Relaxed structures: amorphous Ge29Sb15S56

A learned potential made each cell by melting and quenching, and set its density. DFT then relaxed only the atoms.

A cell of the glass (Ge23S45Sb12), relaxed in r2SCAN-D3:
80
Lattice="12.9198 0 0 0 12.9198 0 0 0 12.9198" pbc="T T T"
Sb 4.315 11.124 0.12
S 9.21 9.239 0.249
Ge 2.846 2.199 0.432
S 7.631 5.414 0.523
S 10.582 12.441 0.522
S 0.661 5.626 0.61
S 5.678 8.952 0.622
S 12.596 9.071 1.105
S 3.837 4.3 1.226
Ge 10.782 10.353 1.328
S 6.817 2.116 1.381
Sb 11.351 5.228 1.551
Ge 7.508 9.334 1.743
Ge 6.325 4.234 2.114
S 11.964 2.883 2.223
Sb 1.699 9.762 2.367
Ge 1.703 5.072 2.573
S 0.418 12.781 2.719
Sb 10.888 0.32 2.805
S 3.724 1.199 3.037
S 7.941 7.524 3.016
S 2.305 7.368 3.226
S 10.525 10.72 3.52
Sb 7.408 11.25 3.594
S 11.876 5.795 3.876
S 4.942 10.718 3.861
Ge 2.016 2.041 4.512
Ge 11.968 3.548 4.504
Sb 0.534 11.234 4.63
Ge 4.343 12.688 4.616
Ge 5.412 2.851 4.72
S 9.311 3.189 4.849
Sb 5.455 6.502 4.847
Sb 8.349 8.914 5.059
Ge 8.468 5.352 5.305
Ge 2.841 7.055 5.469
S 3.419 3.379 5.723
S 2.403 12.607 5.784
S 5.858 0.752 5.895
S 10.914 0.514 6.262
S 6.265 8.277 6.275
S 6.427 4.685 6.35
S 2.281 9.037 6.425
S 11.302 7.378 6.762
S 1.565 5.785 6.871
Sb 9.263 2.115 7.039
S 8.403 11.087 7.266
Ge 9.84 5.802 7.428
S 12.206 10.687 7.825
Ge 10.338 11.907 7.83
S 11.029 3.802 8.057
Ge 1.847 7.597 8.108
Sb 5.841 11.356 8.054
S 0.592 1.526 8.46
Ge 11.587 8.678 8.536
S 3.136 11.072 8.925
S 3.827 7.31 9.061
Sb 2.861 1.834 9.348
S 6.04 0.418 9.445
Ge 9.281 6.68 9.661
S 0.43 8.019 9.735
S 10.238 0.087 9.769
S 9.816 8.829 9.845
S 6.252 9.727 9.904
Ge 4.068 9.32 10.014
S 7.149 6.399 10.131
Ge 12.399 0.711 10.204
Ge 10.575 3.653 10.351
S 8.506 2.91 10.486
Ge 2.811 12.473 10.876
S 5.452 3.531 11.104
S 10.728 5.71 11.104
S 2.22 3.394 11.242
Ge 7.386 4.606 11.444
S 0.6 12.141 11.36
S 11.907 2.435 11.594
Sb 6.595 12.434 11.673
Ge 3.786 5.134 11.826
S 3.062 9.274 11.953
Ge 5.335 1.701 12.69

A cell of the glass (Ge23S44Sb12), relaxed in r2SCAN-D3:
79
Lattice="12.8658 0 0 0 12.8658 0 0 0 12.8658" pbc="T T T"
Ge 6.568 4.916 0.411
S 11.077 6.832 0.369
Sb 1.164 3.36 0.572
S 4.945 3.403 0.667
S 6.157 8.954 0.756
S 10.042 1.631 0.911
S 1.716 6.942 0.877
S 0.896 1.026 1.342
Ge 9.44 8.033 1.397
S 4.844 12.447 1.525
Ge 5.573 6.898 1.577
Ge 4.053 10.227 1.625
S 8.175 4.166 1.762
Ge 12.622 6.374 1.877
S 0.854 10.082 2.102
S 12.42 4.188 2.265
Ge 3.271 6.756 2.46
Ge 8.608 6.136 2.768
Sb 11.737 11.264 2.923
S 3.184 4.669 3.209
Ge 10.71 8.792 3.436
S 6.527 6.674 3.59
S 7.107 1.089 3.879
Sb 4.708 1.765 3.894
S 12.383 7.33 3.864
S 10.888 1.968 4.265
S 2.99 8.04 4.289
S 6.192 10.241 4.468
S 9.513 5.07 4.68
S 3.418 12.678 4.696
S 1.428 2.723 5.061
Ge 11.869 3.915 5.074
S 12.778 11.706 5.099
Sb 2.002 5.269 5.292
S 9.419 8.772 5.343
Sb 5.166 8.323 5.643
Ge 11.336 0.413 5.722
Ge 7.455 4.252 5.787
Ge 4.936 11.515 5.78
Ge 7.855 0.798 5.948
S 9.442 12.119 6.058
Ge 9.546 6.771 6.246
Sb 5.04 2.94 6.58
S 3.998 5.177 6.703
S 6.08 0.048 7.133
S 8.505 2.595 7.088
S 3.965 9.995 7.066
Ge 1.184 2.367 7.221
S 7.651 6.102 7.228
S 11.292 6.585 7.526
S 12.244 1.104 7.709
Sb 11.207 4.064 7.917
S 3.201 1.739 8.01
S 0.824 4.315 8.208
S 10.883 10.942 9.125
Sb 0.192 9.712 9.291
S 1.817 11.517 9.305
S 7.69 11.507 9.425
Ge 3.338 3.499 9.733
S 5.968 3.149 10.04
Ge 1.114 0.698 10.112
S 9.926 1.184 10.45
Sb 5.443 11.108 10.423
Ge 9.252 10.401 10.527
Sb 7.121 5.287 10.66
S 5.215 6.891 10.688
S 8.488 8.274 10.737
S 3.042 1.731 11.328
Ge 6.346 8.737 11.296
S 12.544 3.531 11.477
S 12.794 9.035 11.612
Ge 5.257 1.916 11.889
Sb 10.134 3.184 11.879
Ge 10.682 0.111 12.272
S 3.196 10.112 12.325
Ge 0.266 12.836 12.342
S 9.629 10.994 12.653
Sb 6.555 12.572 12.71
Ge 1.038 10.576 12.773

A cell of the glass (Ge23S45Sb12), relaxed in r2SCAN-D3:
80
Lattice="12.9198 0 0 0 12.9198 0 0 0 12.9198" pbc="T T T"
S 7.603 5.692 0.064
S 2.601 9.278 0.089
S 9.107 2.324 0.357
S 6.462 9.364 0.501
S 5.695 2.107 0.588
Ge 4.529 7.829 0.667
Sb 10.384 9.856 0.651
S 12.014 4.503 1.131
Ge 2.163 11.342 1.225
S 7.731 12.059 1.194
S 2.126 2.402 1.532
Ge 7.585 1.29 1.591
Sb 4.269 3.814 1.941
Ge 8.831 5.068 1.938
S 4.389 11.857 1.9
S 11.325 11.723 2.006
S 11.795 8.325 2.105
Ge 0.793 4.028 2.397
S 2.064 5.834 2.873
Sb 5.974 9.968 2.919
Ge 9.755 7.216 3.011
S 4.491 8.097 3.01
Ge 12.458 10.229 3.283
S 1.703 10.325 3.348
S 7.011 5.201 3.488
S 7.543 1.423 3.791
S 8.606 8.968 3.84
S 0.229 3.487 4.45
Ge 9.92 11.997 4.587
S 3.2 1.268 4.712
Sb 8.41 3.617 4.66
S 10.608 6.412 4.905
Ge 1.597 5.171 4.999
Sb 4.189 12.048 5.186
S 10.946 0.991 5.336
S 11.667 10.426 5.309
S 3.545 4.561 5.938
Ge 9.659 8.299 5.931
Sb 0.284 0.263 6.119
S 5.678 7.74 6.292
S 0.845 6.595 6.466
S 6.826 3.091 6.575
Ge 3.307 2.217 6.907
S 5.723 12.881 6.947
S 2.783 11.18 7.086
Ge 7.65 7.119 7.177
S 1.005 2.256 7.369
S 8.891 11.359 7.479
Ge 7.258 4.812 7.987
Sb 2.55 5.602 8.039
Sb 4.031 8.076 8.045
Sb 8.967 1.797 8.134
Ge 4.351 11.995 8.463
S 11.053 8.688 8.631
Ge 12.474 12.493 8.638
Ge 10.586 10.869 8.952
S 9.062 4.03 9.187
Ge 7.647 11.702 9.335
S 11.269 1.368 9.383
S 5.476 4.712 9.407
S 7.756 7.703 9.374
S 5.756 10.531 9.494
S 7.258 0.939 9.737
S 3.324 0.361 9.946
S 1.323 7.903 10.082
Sb 5.575 7.081 10.239
Ge 1.332 12.115 10.406
Ge 12.111 8.347 10.556
Ge 2.674 9.797 10.728
S 9.224 11.051 10.764
S 0.859 3.956 10.907
Ge 11.923 2.235 11.5
S 11.216 6.553 11.52
Sb 7.358 3.532 11.918
S 12.195 10.135 11.919
S 0.513 0.57 12.033
Ge 2.649 2.754 11.974
Sb 0.467 5.865 12.448
S 3.808 4.792 12.709
Ge 5.753 11.622 12.827

A cell of the glass (Ge23S44Sb12), relaxed in r2SCAN-D3:
79
Lattice="12.8658 0 0 0 12.8658 0 0 0 12.8658" pbc="T T T"
S 12.253 3.642 0.347
Sb 8.101 11.119 0.291
S 7.348 7.702 0.7
Sb 0.109 9.09 0.687
S 12.104 0.255 1.011
Sb 1.928 6.801 0.963
S 4.267 7.213 1.525
S 2.378 2.198 1.741
Ge 0.128 2.144 1.813
Ge 8.106 2.761 2.153
S 9.251 11.589 2.423
S 2.036 11.581 2.51
Sb 12.39 11.277 2.658
S 9.077 4.831 2.772
Ge 4.308 10.477 2.843
S 5.838 3.609 2.937
S 1.763 5.481 2.995
Sb 12.155 5.299 3.136
S 5.067 0.049 3.166
Ge 2.871 0.646 3.244
S 9.979 8.18 3.491
S 6.634 9.203 3.621
S 12.209 2.877 3.783
Sb 7.057 5.62 3.819
Ge 8.717 10.05 3.995
S 8.468 1.682 4.336
Ge 6.341 2.416 4.995
S 3.796 10.331 5.211
S 2.717 1.1 5.381
S 12.103 5.989 5.549
Ge 10.891 7.857 5.504
Ge 4.801 0.065 5.653
Ge 9.498 3.417 5.654
Sb 2.703 7.067 5.65
Ge 5.739 9.326 5.694
Ge 8.338 11.69 5.837
S 7.263 4.355 6.067
S 2.825 4.689 6.101
S 12.208 9.531 6.053
S 5.171 7.219 6.216
S 12.322 12.646 6.256
Ge 10.668 11.155 6.678
S 9.115 7.791 6.848
S 6.978 10.334 7.179
Sb 12.166 1.81 7.559
S 9.66 1.841 7.684
S 1.771 7.751 7.878
Ge 2.075 10.284 8.033
Sb 3.538 4.136 8.398
Ge 9.722 8.759 8.799
Sb 5.697 6.016 8.881
S 10.216 10.914 8.886
S 9.504 5.042 8.956
S 4.126 9.735 9.025
S 3.171 0.355 9.19
S 11.619 7.912 9.538
Sb 3.022 6.63 9.73
S 12.226 1.03 9.87
Ge 9.654 2.913 9.905
S 7.234 2.765 10.037
S 0.145 4.932 10.147
S 7.952 8.243 10.076
S 6.565 11.961 10.076
S 0.806 10.57 10.194
Ge 4.38 11.59 10.166
Ge 11.021 5.919 10.276
Sb 1.367 0.045 10.89
Ge 6.926 0.907 11.291
S 5.255 5.37 11.372
Ge 2.238 9.437 11.723
Ge 1.281 4.24 12.03
Ge 8.94 7.941 12.064
S 8.887 0.407 12.229
Ge 6.773 3.775 12.265
Ge 5.315 7.704 12.327
S 3.653 11.295 12.259
S 10.229 6.145 12.358
S 10.054 9.86 12.361
S 5.393 1.801 12.569

A cell of the glass (Ge23S45Sb12), relaxed in r2SCAN-D3:
80
Lattice="12.9198 0 0 0 12.9198 0 0 0 12.9198" pbc="T T T"
Sb 7.063 7.549 0.16
S 4.735 6.957 0.499
S 10.626 8.326 0.504
Ge 4.314 4.513 0.694
S 4.422 1.154 0.782
S 0.041 2.942 0.907
S 2.9 9.803 0.935
S 10.38 0.846 1.264
Ge 12.627 7.703 1.325
Ge 0.82 4.903 1.437
S 8.133 5.756 1.367
S 12.76 11.545 1.794
S 8.52 10.661 1.908
Ge 10.824 3.185 1.977
Ge 1.036 9.694 2.041
Ge 6.342 4.671 2.311
S 2.793 4.737 2.422
Ge 3.64 8.004 2.415
Sb 5.325 12.424 2.454
S 12.416 6.07 2.858
S 7.602 2.952 3.243
Sb 9.18 12.567 3.33
S 5.276 9.404 3.528
Ge 11.516 11.306 3.638
Sb 8.732 8.989 3.68
S 3.267 12.489 3.764
Ge 0.529 1.417 4.011
S 6.003 6.14 4.033
S 11.179 9.125 4.047
Ge 6.064 1.547 4.119
S 11.366 2.41 4.127
S 1.511 9.224 4.215
S 4.316 2.917 4.78
Sb 3.586 10.36 4.989
S 12.784 12.239 5.249
S 8.172 10.799 5.3
Ge 5.251 4.871 5.674
S 1.792 5.542 5.843
S 6.772 0.781 6.109
Sb 8.724 2.312 6.178
Ge 8.971 5.767 6.175
S 1.277 1.791 6.38
Sb 12.903 7.072 6.654
Ge 3.629 1.648 6.777
Sb 10.859 0.114 6.859
S 7.157 4.39 6.962
S 10.772 4.302 7.072
Ge 3.632 5.805 7.391
S 1.234 9.08 7.374
Sb 9.506 10.694 7.397
Ge 1.074 3.792 7.587
S 9.204 7.33 7.907
S 6.087 8.951 8.175
S 3.442 3.594 8.271
S 8.851 1.809 8.718
S 3.315 11.181 8.805
S 0.151 6.351 9.041
Ge 10.386 3.413 9.07
Sb 12.415 0.106 9.305
Ge 7.685 7.914 9.38
Ge 1.163 8.298 9.448
Ge 4.423 9.461 9.597
S 12.238 2.48 9.949
Ge 6.905 11.835 10.059
S 5.218 0.854 10.176
Ge 7.345 4.046 10.181
S 3.158 7.815 10.352
S 9.58 4.706 10.639
S 6.597 6.483 10.75
S 8.825 9.321 10.693
S 12.841 9.519 10.827
S 10.835 12.117 10.95
Sb 10.936 7.891 11.043
Ge 3.523 12.125 10.996
S 5.35 10.438 11.418
Sb 9.694 1.171 11.858
Ge 6.047 1.33 12.198
S 7.639 12.6 12.291
S 7.213 3.15 12.428
S 0.804 6.458 12.706

A cell of the glass (Ge23S44Sb12), relaxed in r2SCAN-D3:
79
Lattice="12.8658 0 0 0 12.8658 0 0 0 12.8658" pbc="T T T"
Ge 8.462 1.897 0.187
S 8.124 4.062 0.264
S 2.649 7.47 0.304
S 9.119 7.449 0.438
Ge 7.843 9.395 0.731
Sb 3.965 9.497 0.744
S 2.304 2.375 0.837
S 11.784 3.606 0.845
Ge 5.918 4.47 0.834
Sb 0.317 7.43 1.041
Sb 5.224 1.892 1.633
Sb 0.706 11.763 1.622
S 9.683 0.912 1.825
Ge 1.004 1.38 2.387
S 7.214 8.409 2.895
Ge 11.809 2.726 3.095
Ge 4.918 8.642 3.135
Ge 6.584 5.874 3.164
S 1.002 8.411 3.231
S 11.912 11.51 3.432
S 7.261 11.712 3.385
Ge 8.266 0.831 3.521
S 6.848 2.503 3.519
S 4.372 6.564 3.576
S 10.356 8.007 3.663
S 0.874 4.223 3.893
S 2.383 0.909 4.107
Ge 12.028 9.385 4.094
Ge 8.568 8.936 4.921
S 4.664 9.982 4.966
Ge 5.809 12.145 5.138
S 9.637 0.758 5.318
S 9.349 4.389 5.337
Ge 1.77 2.614 5.376
Sb 12.819 6.025 5.415
S 7.139 7.059 5.673
S 3.72 3.284 6.149
Ge 1.476 10.8 6.16
S 2.17 6.562 6.255
S 12.398 9.41 6.267
Ge 8.961 2.49 6.515
Ge 4.678 8.278 6.709
S 6.678 2.21 6.87
Ge 8.432 5.725 6.895
S 7.425 11.43 7.067
Sb 0.214 2.205 7.544
S 12.501 4.802 7.643
S 9.829 7.359 7.659
S 2.824 9.506 7.905
S 0.702 12.19 7.894
S 4.195 0.059 8.022
Ge 1.851 5.369 8.14
Ge 6.435 9.578 8.107
S 5.059 5.498 8.241
S 9.704 2.695 8.485
Sb 2.942 3 8.472
Sb 6.602 0.368 8.622
Sb 7.265 4.309 8.878
Sb 12.857 7.946 9.125
Ge 8.345 8.268 9.089
Ge 3.652 11.105 9.227
S 1.933 6.653 9.962
Sb 0.071 11.004 9.982
S 5.628 10.461 10.057
S 7.67 6.506 10.368
S 9.527 9.694 10.401
Sb 5.001 6.603 10.465
S 0.297 2.821 10.793
S 11.523 6.624 10.782
S 2.323 11.359 10.981
S 9.778 1.524 11.29
S 4.803 4.467 11.63
Ge 10.506 8.254 11.834
Ge 11.769 1.883 12.204
Ge 1.137 4.113 12.671
S 12.074 12.577 12.717
S 6.625 0.694 12.846
S 5.891 8.222 12.825
S 12.183 9.435 12.815
